Relaxed structures from a DFT study of Co substituting for Si at the coincidence interface of B20 CoSi(001) with Ti-terminated TiN(111)

They can include metastable forms and reference structures, such as a clean host or a free molecule. Learned potentials proposed many of the starting structures, and made any amorphous part.

A periodic cell (Co73N45Si71Ti60, net moment 2.2 μB), relaxed in r2SCAN with the first 54 atoms held:
249
Lattice="8.7644 0 0 -4.3822 13.1466 0 -0.7296 0.1152 23.0593" pbc="T T T"
N 1.45 0.997 18.618
N 7.294 0.954 18.637
N 2.917 3.534 18.581
N 0.014 3.611 18.566
N 5.823 3.569 18.634
N -1.472 6.168 18.585
N 1.44 6.208 18.599
N 4.365 6.162 18.616
N 4.38 0.949 18.683
N -2.945 8.817 18.679
N -0.006 8.824 18.674
N 2.901 8.774 18.662
N -1.475 11.44 18.699
N -4.361 11.509 18.673
N 1.457 11.472 18.734
Ti 2.895 5.268 19.647
Ti -1.435 2.768 19.661
Ti -1.472 7.897 19.737
Ti 2.973 10.552 19.706
Ti 0.004 0.122 19.779
Ti 2.877 0.099 19.753
Ti 4.371 2.693 19.843
Ti 1.453 2.789 19.82
Ti 5.835 5.296 19.815
Ti -0.015 5.352 19.8
Ti 4.337 7.865 19.83
Ti -2.953 10.542 19.849
Ti 1.444 7.903 19.906
Ti -0.01 10.596 19.942
Ti 1.472 13.241 19.915
Co -0.924 4.048 21.729
Co 3.558 4.154 21.725
Si 2.731 1.835 21.796
Si -1.687 6.347 21.818
Si 2.69 6.474 21.803
Si 6.923 1.785 21.872
Co -0.784 8.612 21.863
Co 3.519 8.699 21.856
Co -0.718 12.825 21.891
Co 3.406 12.785 21.879
Si -1.666 10.73 22
Si 2.469 10.727 22.034
Si 1.313 4.169 22.196
Si -3.056 12.839 22.184
Si 5.69 4.057 22.405
Si -3.041 8.518 22.393
Co 0.435 1.923 22.494
Co 0.453 6.366 22.608
Co 4.849 6.366 22.59
Si 1.326 8.508 22.609
Co 4.795 1.92 22.721
Co -3.926 10.729 22.677
Si 1.307 12.811 22.71
Co 0.402 10.696 22.89
Co -1.051 5.25 0.843
Co 3.331 5.253 0.807
Co 3.285 0.827 0.855
Co 7.749 0.875 0.948
Si -0.145 3.095 0.882
Si 4.185 3.12 0.888
Si -0.157 7.491 0.947
Si 4.234 7.507 0.933
Co -1.08 9.61 0.973
Co 3.347 9.641 1.018
Si -0.195 11.877 1.049
Si 4.237 11.861 1.021
Si 1.192 0.904 1.712
Si 1.208 5.28 1.672
Si 5.572 5.279 1.677
Si 5.567 0.911 1.785
Co 2.075 3.027 1.755
Co 6.471 3.042 1.785
Co -2.302 7.41 1.801
Co 2.087 7.422 1.818
Si -3.192 9.668 1.782
Si 1.199 9.655 1.866
Co -2.307 11.799 1.875
Co 2.084 11.816 1.912
Co -0.113 3.965 3.036
Co 4.251 3.962 3.038
Si 3.369 1.728 3.127
Si 7.775 1.733 3.147
Si -0.991 6.09 3.112
Si 3.395 6.096 3.102
Co -0.136 8.325 3.116
Co 4.269 8.331 3.113
Co -0.141 12.745 3.136
Co 4.274 12.739 3.138
Si -1.004 10.477 3.204
Si 3.4 10.49 3.214
Si 2.015 3.908 3.91
Si 6.4 3.91 3.916
Co 1.15 1.765 4.002
Co 5.525 1.768 4.01
Co 1.145 6.144 3.979
Co 5.53 6.14 3.975
Si -2.359 8.283 3.971
Si 2.025 8.281 3.977
Si -2.375 12.672 4.004
Si 2.014 12.673 4.012
Co -3.23 10.526 4.058
Co 1.141 10.529 4.066
Co 3.335 5.228 5.243
Co 3.33 0.844 5.292
Co 7.723 0.845 5.293
Si -0.177 3.079 5.303
Si 4.201 3.083 5.292
Co -1.044 5.214 5.256
Si -0.171 7.458 5.34
Si 4.223 7.467 5.334
Co -1.051 9.602 5.337
Co 3.34 9.598 5.33
Si -0.183 11.841 5.386
Si 4.21 11.843 5.386
Si 1.191 5.266 6.105
Si 5.59 5.265 6.104
Si 1.182 0.88 6.168
Si 5.582 0.873 6.151
Co 2.054 3.014 6.159
Co 6.471 3.022 6.182
Co -2.308 7.418 6.207
Co 2.056 7.414 6.215
Si -3.183 9.655 6.206
Si 1.204 9.659 6.197
Co -2.323 11.781 6.27
Co 2.081 11.78 6.259
Co 4.273 3.946 7.408
Co -0.124 3.961 7.437
Si 3.375 1.695 7.504
Si -1.007 6.082 7.546
Si 3.406 6.1 7.456
Co -0.089 8.333 7.5
Co 4.289 8.329 7.505
Co -0.097 12.703 7.508
Co 4.269 12.723 7.521
Si 7.765 1.702 7.6
Si -0.992 10.472 7.62
Si 3.403 10.466 7.643
Co 5.554 1.724 8.329
Si 1.994 3.859 8.252
Si 6.401 3.921 8.326
Co 5.547 6.123 8.295
Co 1.104 1.761 8.434
Co 1.103 6.149 8.352
Si -2.336 8.239 8.381
Si 2.046 8.259 8.381
Si -2.4 12.629 8.412
Si 2.058 12.652 8.408
Co -3.251 10.493 8.512
Co 1.154 10.493 8.457
Co 3.284 5.171 9.482
Co 3.339 0.804 9.606
Si 4.258 3.079 9.652
Co -0.977 5.127 9.702
Co -0.98 9.5 9.744
Co 3.411 9.456 9.784
Co 7.773 0.763 9.852
Si 4.289 7.237 9.888
Si -0.148 11.818 9.934
Si -0.099 7.358 10.024
Si -0.1 3 10.173
Si 4.251 11.658 10.242
Co 2.218 3.015 10.449
Co 5.367 5.005 10.447
Si 1.246 5.104 10.39
Si 5.442 0.896 10.45
Co 6.403 2.973 10.466
Co -2.277 7.151 10.522
Co 2.129 7.251 10.521
Si 1.298 0.885 10.565
Si -3.118 9.386 10.574
Si 1.252 9.546 10.556
Co -2.258 11.721 10.63
Co 1.995 11.831 10.616
Ti 4.399 2.719 12.414
Ti 2.913 5.349 12.425
Ti 2.921 0.098 12.518
Ti -0.04 5.427 12.51
Ti 4.365 8.027 12.476
Ti -1.501 8.077 12.545
Ti -0.007 10.635 12.541
Ti -4.384 13.142 12.533
Ti 1.415 2.699 12.598
Ti 7.316 2.702 12.595
Ti 5.852 5.411 12.587
Ti 1.449 8.036 12.64
Ti 2.905 10.583 12.583
Ti -2.95 10.659 12.709
Ti 1.492 13.18 12.7
N 4.376 4.468 13.648
N -0.013 1.793 13.73
N 2.922 1.845 13.664
N 5.834 1.841 13.713
N -1.469 4.47 13.667
N 1.445 4.5 13.663
N -0.027 7.134 13.7
N 2.913 7.111 13.697
N 5.825 7.165 13.713
N -1.476 9.775 13.749
N -0.012 12.37 13.721
N 4.36 9.728 13.769
N 1.449 9.768 13.788
N 2.932 12.324 13.789
N -2.92 12.399 13.773
Ti 1.455 0.967 14.93
Ti 4.367 0.977 14.941
Ti -0.021 3.611 14.918
Ti 2.925 3.599 14.852
Ti 5.829 3.582 14.878
Ti -1.466 6.228 14.901
Ti 1.455 6.215 14.874
Ti 4.356 6.223 14.875
Ti 7.31 0.959 14.952
Ti 2.916 8.848 14.954
Ti -2.938 8.863 14.958
Ti -0.024 8.869 14.95
Ti -1.441 11.493 14.957
Ti 1.436 11.469 14.968
Ti 4.358 11.495 14.997
N 4.371 2.713 16.144
N 2.915 5.342 16.126
N 5.825 5.348 16.142
N -0.011 5.355 16.144
N -0.005 0.084 16.201
N 2.926 0.08 16.196
N 1.465 2.721 16.151
N 7.288 2.717 16.154
N -1.476 7.971 16.187
N 1.443 7.974 16.19
N 4.369 7.965 16.18
N -2.924 10.598 16.223
N -0.012 10.597 16.23
N 2.908 10.586 16.218
N 1.443 13.223 16.211
Ti 0.008 1.83 17.401
Ti 2.916 1.835 17.416
Ti 5.825 1.821 17.417
Ti 1.438 4.449 17.355
Ti 4.392 4.444 17.394
Ti -1.484 4.473 17.399
Ti -0.004 7.088 17.418
Ti 2.904 7.094 17.421
Ti 5.817 7.08 17.425
Ti -2.931 12.331 17.43
Ti -1.467 9.727 17.487
Ti 1.436 9.723 17.488
Ti 4.373 9.711 17.472
Ti 0.006 12.334 17.507
Ti 2.905 12.361 17.472

A periodic cell (Co73N45Si71Ti60, net moment 2.2 μB), relaxed in r2SCAN with the first 54 atoms held:
249
Lattice="8.7644 0 0 -4.3822 13.1466 0 -0.7296 0.1152 23.0593" pbc="T T T"
N 1.45 0.997 18.618
N 7.294 0.954 18.637
N 2.917 3.534 18.581
N 0.014 3.611 18.566
N 5.823 3.569 18.634
N -1.472 6.168 18.585
N 1.44 6.208 18.599
N 4.365 6.162 18.616
N 4.38 0.949 18.683
N -2.945 8.817 18.679
N -0.006 8.824 18.674
N 2.901 8.774 18.662
N -1.475 11.44 18.699
N -4.361 11.509 18.673
N 1.457 11.472 18.734
Ti 2.895 5.268 19.647
Ti -1.435 2.768 19.661
Ti -1.472 7.897 19.737
Ti 2.973 10.552 19.706
Ti 0.004 0.122 19.779
Ti 2.877 0.099 19.753
Ti 4.371 2.693 19.843
Ti 1.453 2.789 19.82
Ti 5.835 5.296 19.815
Ti -0.015 5.352 19.8
Ti 4.337 7.865 19.83
Ti -2.953 10.542 19.849
Ti 1.444 7.903 19.906
Ti -0.01 10.596 19.942
Ti 1.472 13.241 19.915
Co -0.924 4.048 21.729
Co 3.558 4.154 21.725
Si 2.731 1.835 21.796
Si -1.687 6.347 21.818
Si 2.69 6.474 21.803
Si 6.923 1.785 21.872
Co -0.784 8.612 21.863
Co 3.519 8.699 21.856
Co -0.718 12.825 21.891
Co 3.406 12.785 21.879
Si -1.666 10.73 22
Si 2.469 10.727 22.034
Si 1.313 4.169 22.196
Si -3.056 12.839 22.184
Si 5.69 4.057 22.405
Si -3.041 8.518 22.393
Co 0.435 1.923 22.494
Co 0.453 6.366 22.608
Co 4.849 6.366 22.59
Si 1.326 8.508 22.609
Co 4.795 1.92 22.721
Co -3.926 10.729 22.677
Si 1.307 12.811 22.71
Co 0.402 10.696 22.89
Co -1.051 5.269 0.847
Co 3.323 5.27 0.808
Co 3.289 0.848 0.853
Co 7.747 0.888 0.948
Si -0.148 3.115 0.878
Si 4.185 3.136 0.882
Si -0.162 7.508 0.945
Si 4.237 7.525 0.929
Co -1.082 9.628 0.973
Co 3.343 9.656 1.018
Si -0.194 11.897 1.047
Si 4.237 11.878 1.018
Si 1.193 0.933 1.707
Si 1.202 5.304 1.675
Si 5.572 5.307 1.675
Si 5.563 0.941 1.784
Co 2.075 3.057 1.753
Co 6.467 3.072 1.783
Co -2.309 7.443 1.8
Co 2.087 7.447 1.814
Si -3.193 9.696 1.781
Si 1.195 9.684 1.867
Co -2.314 11.83 1.865
Co 2.082 11.846 1.91
Co -0.12 4.001 3.034
Co 4.245 4.002 3.03
Si 3.368 1.765 3.122
Si 7.773 1.773 3.139
Si -0.996 6.129 3.106
Si 3.392 6.133 3.1
Co -0.143 8.362 3.11
Co 4.26 8.371 3.108
Co -0.145 12.782 3.135
Co 4.27 12.779 3.131
Si -1.008 10.521 3.198
Si 3.397 10.532 3.208
Si 2.011 3.957 3.907
Si 6.398 3.961 3.908
Co 1.149 1.816 3.995
Co 5.518 1.82 4.002
Co 1.137 6.194 3.972
Co 5.526 6.196 3.975
Si -2.363 8.334 3.966
Si 2.02 8.332 3.971
Si -2.375 12.725 3.995
Si 2.006 12.728 4.005
Co -3.234 10.58 4.051
Co 1.132 10.582 4.059
Co 3.329 5.283 5.239
Co 3.327 0.905 5.298
Co 7.713 0.906 5.288
Si -0.182 3.139 5.293
Si 4.193 3.141 5.286
Co -1.053 5.28 5.254
Si -0.18 7.523 5.339
Si 4.216 7.535 5.329
Co -1.062 9.661 5.334
Co 3.33 9.674 5.326
Si -0.188 11.903 5.384
Si 4.208 11.912 5.373
Si 1.188 5.339 6.098
Si 5.586 5.338 6.096
Si 1.18 0.961 6.163
Si 5.579 0.954 6.154
Co 2.047 3.08 6.174
Co 6.461 3.087 6.169
Co -2.313 7.505 6.229
Co 2.047 7.494 6.184
Si -3.184 9.738 6.203
Si 1.188 9.726 6.187
Co -2.323 11.869 6.265
Co 2.058 11.86 6.265
Co -0.124 4.035 7.417
Co 4.279 4.018 7.394
Si 3.39 6.179 7.432
Si 3.377 1.776 7.513
Si -1.013 6.165 7.535
Co -0.134 8.435 7.508
Co 4.279 8.424 7.495
Co -0.083 12.789 7.509
Co 4.263 12.821 7.495
Si 7.766 1.784 7.597
Si -1.023 10.559 7.637
Si 3.402 10.578 7.592
Si 1.988 3.959 8.264
Si 6.431 3.98 8.29
Co 1.102 6.219 8.328
Co 5.524 6.203 8.293
Si 2.005 8.318 8.335
Co 5.556 1.829 8.353
Si -2.409 12.739 8.411
Si 2.071 12.756 8.423
Co 1.087 1.864 8.458
Si -2.378 8.37 8.458
Co -3.258 10.621 8.471
Co 1.117 10.614 8.451
Co 3.33 5.278 9.464
Co 3.354 0.905 9.623
Co 3.278 9.61 9.646
Si 4.23 3.161 9.665
Co -0.998 5.228 9.682
Si 4.271 7.513 9.789
Co -0.974 9.618 9.791
Co 7.763 0.886 9.887
Si -0.117 7.441 9.992
Si -0.124 11.925 9.982
Si -0.127 3.124 10.251
Si 5.382 5.238 10.34
Si 1.269 5.235 10.368
Si 4.305 11.556 10.373
Si 5.475 1.045 10.496
Co 2.204 3.139 10.476
Co 6.33 3.187 10.486
Co -2.298 7.22 10.548
Co 2.147 7.34 10.49
Si 1.226 9.595 10.55
Si 1.296 0.966 10.576
Co -3.266 9.424 10.642
Co -2.236 11.842 10.603
Co 2.037 11.888 10.607
Ti 2.91 5.313 12.432
Ti 2.914 0.07 12.524
Ti 4.39 2.672 12.456
Ti -0.037 5.357 12.503
Ti 4.365 7.975 12.501
Ti -0.014 10.618 12.541
Ti -4.385 13.126 12.529
Ti 7.307 2.644 12.596
Ti 1.418 2.663 12.619
Ti -1.485 8.027 12.559
Ti 1.446 8.015 12.626
Ti -2.955 10.603 12.609
Ti 2.922 10.556 12.558
Ti 5.896 5.348 12.67
Ti 1.487 13.146 12.692
N 4.38 4.438 13.639
N -0.013 1.771 13.744
N 2.925 1.813 13.683
N 5.833 1.805 13.732
N -1.442 4.402 13.699
N 1.447 4.471 13.67
N -0.02 7.085 13.692
N 2.91 7.08 13.689
N 5.828 7.129 13.717
N -1.478 9.748 13.73
N -0.014 12.343 13.728
N 1.452 9.744 13.782
N 4.367 9.697 13.756
N 2.933 12.296 13.785
N -2.917 12.361 13.759
Ti 1.458 0.947 14.937
Ti 4.368 0.948 14.946
Ti 5.826 3.548 14.896
Ti -0.02 3.588 14.932
Ti 2.936 3.58 14.862
Ti -1.47 6.201 14.913
Ti 1.456 6.198 14.873
Ti 4.356 6.191 14.888
Ti -2.928 8.833 14.942
Ti -0.017 8.834 14.944
Ti 2.916 8.822 14.947
Ti -1.447 11.467 14.95
Ti 7.313 0.928 14.96
Ti 1.44 11.438 14.962
Ti 4.369 11.458 14.969
N 2.915 5.327 16.132
N 1.466 2.701 16.157
N 4.372 2.695 16.155
N 7.291 2.695 16.161
N -0.006 5.338 16.152
N 5.828 5.329 16.151
N -1.474 7.957 16.186
N 1.445 7.961 16.189
N 4.37 7.952 16.176
N -2.925 10.581 16.215
N -0.014 10.58 16.222
N 2.912 10.573 16.212
N -4.385 13.207 16.198
N -1.457 13.203 16.197
N 1.444 13.203 16.212
Ti 0.008 1.822 17.409
Ti 2.915 1.826 17.418
Ti 5.827 1.812 17.422
Ti 1.444 4.438 17.357
Ti 4.392 4.439 17.404
Ti -1.482 4.467 17.406
Ti -0.003 7.08 17.418
Ti 2.905 7.088 17.421
Ti 5.817 7.075 17.427
Ti -2.933 12.322 17.427
Ti -1.466 9.721 17.482
Ti 1.435 9.715 17.483
Ti 4.373 9.706 17.467
Ti 0.006 12.326 17.506
Ti 2.906 12.353 17.472

A periodic cell (Co73N45Si71Ti60, net moment 0.8 μB), relaxed in r2SCAN with the first 54 atoms held:
249
Lattice="8.7644 0 0 -4.3822 13.1466 0 -0.7296 0.1152 23.0593" pbc="T T T"
N 1.45 0.997 18.618
N 7.294 0.954 18.637
N 2.917 3.534 18.581
N 0.014 3.611 18.566
N 5.823 3.569 18.634
N -1.472 6.168 18.585
N 1.44 6.208 18.599
N 4.365 6.162 18.616
N 4.38 0.949 18.683
N -2.945 8.817 18.679
N -0.006 8.824 18.674
N 2.901 8.774 18.662
N -1.475 11.44 18.699
N -4.361 11.509 18.673
N 1.457 11.472 18.734
Ti 2.895 5.268 19.647
Ti -1.435 2.768 19.661
Ti -1.472 7.897 19.737
Ti 2.973 10.552 19.706
Ti 0.004 0.122 19.779
Ti 2.877 0.099 19.753
Ti 4.371 2.693 19.843
Ti 1.453 2.789 19.82
Ti 5.835 5.296 19.815
Ti -0.015 5.352 19.8
Ti 4.337 7.865 19.83
Ti -2.953 10.542 19.849
Ti 1.444 7.903 19.906
Ti -0.01 10.596 19.942
Ti 1.472 13.241 19.915
Co -0.924 4.048 21.729
Co 3.558 4.154 21.725
Si 2.731 1.835 21.796
Si -1.687 6.347 21.818
Si 2.69 6.474 21.803
Si 6.923 1.785 21.872
Co -0.784 8.612 21.863
Co 3.519 8.699 21.856
Co -0.718 12.825 21.891
Co 3.406 12.785 21.879
Si -1.666 10.73 22
Si 2.469 10.727 22.034
Si 1.313 4.169 22.196
Si -3.056 12.839 22.184
Si 5.69 4.057 22.405
Si -3.041 8.518 22.393
Co 0.435 1.923 22.494
Co 0.453 6.366 22.608
Co 4.849 6.366 22.59
Si 1.326 8.508 22.609
Co 4.795 1.92 22.721
Co -3.926 10.729 22.677
Si 1.307 12.811 22.71
Co 0.402 10.696 22.89
Co -1.053 5.254 0.844
Co 3.328 5.257 0.807
Co 3.284 0.831 0.855
Co 7.746 0.879 0.948
Si -0.145 3.099 0.882
Si 4.181 3.123 0.886
Si -0.16 7.494 0.945
Si 4.232 7.51 0.931
Co -1.082 9.613 0.972
Co 3.343 9.644 1.018
Si -0.198 11.88 1.047
Si 4.235 11.865 1.021
Si 1.19 0.909 1.711
Si 1.205 5.283 1.673
Si 5.569 5.283 1.676
Si 5.564 0.917 1.784
Co 2.071 3.033 1.757
Co 6.47 3.046 1.783
Co -2.305 7.415 1.799
Co 2.085 7.426 1.817
Si -3.196 9.674 1.781
Si 1.194 9.66 1.865
Co -2.312 11.806 1.872
Co 2.08 11.821 1.911
Co -0.119 3.972 3.038
Co 4.25 3.968 3.037
Si 3.366 1.735 3.125
Si 7.772 1.741 3.147
Si -0.996 6.096 3.112
Si 3.39 6.1 3.101
Co -0.144 8.331 3.113
Co 4.261 8.339 3.11
Co 4.267 12.749 3.138
Co -0.145 12.752 3.133
Si -1.01 10.486 3.2
Si 3.395 10.499 3.212
Si 2.01 3.916 3.911
Si 6.398 3.917 3.913
Co 1.147 1.773 4.004
Co 5.523 1.777 4.008
Co 1.139 6.15 3.979
Co 5.525 6.152 3.978
Si -2.366 8.293 3.965
Si 2.018 8.291 3.974
Si -2.38 12.682 4
Si 2.007 12.684 4.01
Co -3.238 10.537 4.056
Co 1.133 10.54 4.063
Co 3.33 5.234 5.242
Co 3.328 0.854 5.291
Co 7.716 0.855 5.297
Si -0.177 3.087 5.306
Si 4.196 3.092 5.29
Co -1.049 5.22 5.258
Si -0.179 7.47 5.337
Si 4.208 7.48 5.329
Co -1.064 9.613 5.333
Co 3.327 9.619 5.328
Si -0.192 11.852 5.38
Si 4.202 11.858 5.385
Si 1.186 5.282 6.115
Si 5.587 5.277 6.1
Si 1.181 0.894 6.169
Si 5.58 0.892 6.156
Co 2.055 3.036 6.165
Co 6.468 3.022 6.183
Co -2.313 7.435 6.203
Co 2.041 7.438 6.195
Si -3.194 9.67 6.2
Si 1.187 9.668 6.191
Co -2.334 11.798 6.263
Co 2.062 11.794 6.27
Co -0.132 3.964 7.438
Co 4.291 3.958 7.4
Si 3.376 6.111 7.433
Si 3.376 1.708 7.502
Si -1.023 6.091 7.535
Co -0.129 8.362 7.5
Co 4.261 8.352 7.494
Co -0.095 12.717 7.502
Co 4.25 12.734 7.528
Si 7.784 1.732 7.633
Si -1.021 10.492 7.619
Si 3.387 10.491 7.626
Co 5.55 1.755 8.346
Si 1.96 3.867 8.287
Si 6.464 3.902 8.33
Co 5.516 6.134 8.298
Co 1.157 1.756 8.386
Co 1.074 6.152 8.358
Si -2.364 8.266 8.379
Si 2.009 8.256 8.369
Si -2.412 12.655 8.407
Si 2.041 12.679 8.418
Co -3.265 10.525 8.502
Co 1.116 10.525 8.457
Co 3.302 5.211 9.454
Co 3.323 0.809 9.61
Si 4.251 3.099 9.629
Co -1.052 5.227 9.746
Co -1.012 9.531 9.748
Co 3.33 9.53 9.747
Si 4.207 7.39 9.766
Co 7.723 0.789 9.866
Si -0.142 7.385 10.018
Si -0.173 11.848 9.964
Si 4.223 11.707 10.201
Co -0.135 3.047 10.257
Si 1.236 5.053 10.379
Si 5.338 5.183 10.356
Si 5.421 0.957 10.48
Co 2.309 3.043 10.488
Co 6.272 3.107 10.518
Co -2.369 7.229 10.514
Co 2.09 7.234 10.512
Si 1.244 1.013 10.552
Si -3.178 9.441 10.568
Si 1.21 9.547 10.559
Co -2.295 11.746 10.629
Co 1.977 11.828 10.616
Ti 4.393 2.707 12.431
Ti 2.921 5.34 12.424
Ti 2.907 0.101 12.496
Ti -0.033 5.405 12.501
Ti 4.363 8.026 12.468
Ti -1.504 8.066 12.536
Ti -0.012 10.637 12.545
Ti -4.392 13.155 12.517
Ti 1.431 2.71 12.6
Ti 7.312 2.689 12.601
Ti 1.45 8.029 12.639
Ti 2.902 10.58 12.573
Ti 5.895 5.383 12.662
Ti -2.951 10.665 12.715
Ti 1.487 13.169 12.697
N 4.383 4.462 13.639
N -0.009 1.797 13.731
N 2.924 1.835 13.673
N 5.834 1.833 13.724
N -1.443 4.436 13.695
N 1.455 4.497 13.663
N -0.024 7.126 13.694
N 2.919 7.107 13.694
N 5.826 7.16 13.708
N -1.479 9.769 13.742
N -0.018 12.37 13.72
N 4.359 9.723 13.765
N 1.448 9.764 13.784
N 2.933 12.321 13.785
N -2.925 12.403 13.767
Ti 1.452 0.959 14.931
Ti 4.365 0.969 14.937
Ti -0.014 3.609 14.919
Ti 2.937 3.605 14.861
Ti 5.829 3.571 14.896
Ti -1.463 6.217 14.903
Ti 1.459 6.209 14.869
Ti 4.359 6.213 14.879
Ti -2.936 8.848 14.949
Ti -0.027 8.863 14.944
Ti 7.316 0.949 14.954
Ti 2.918 8.844 14.951
Ti -1.442 11.492 14.958
Ti 1.437 11.462 14.966
Ti 4.358 11.49 14.991
N 2.917 5.341 16.13
N 5.829 5.343 16.148
N -0.006 5.352 16.148
N 1.467 2.717 16.153
N 4.373 2.708 16.15
N 7.293 2.71 16.158
N -1.475 7.968 16.186
N 1.444 7.973 16.189
N 4.37 7.963 16.179
N -2.925 10.595 16.221
N -0.013 10.593 16.228
N 2.908 10.584 16.216
N -4.385 13.225 16.201
N -1.456 13.222 16.197
N 1.442 13.219 16.21
Ti 0.007 1.828 17.403
Ti 2.917 1.832 17.416
Ti 5.825 1.818 17.42
Ti 1.442 4.447 17.356
Ti 4.393 4.444 17.401
Ti -1.481 4.472 17.404
Ti -0.003 7.087 17.418
Ti 2.906 7.091 17.419
Ti 5.818 7.08 17.426
Ti -2.933 12.331 17.429
Ti -1.466 9.727 17.486
Ti 1.436 9.722 17.486
Ti 4.373 9.71 17.47
Ti 0.006 12.332 17.506
Ti 2.907 12.359 17.47
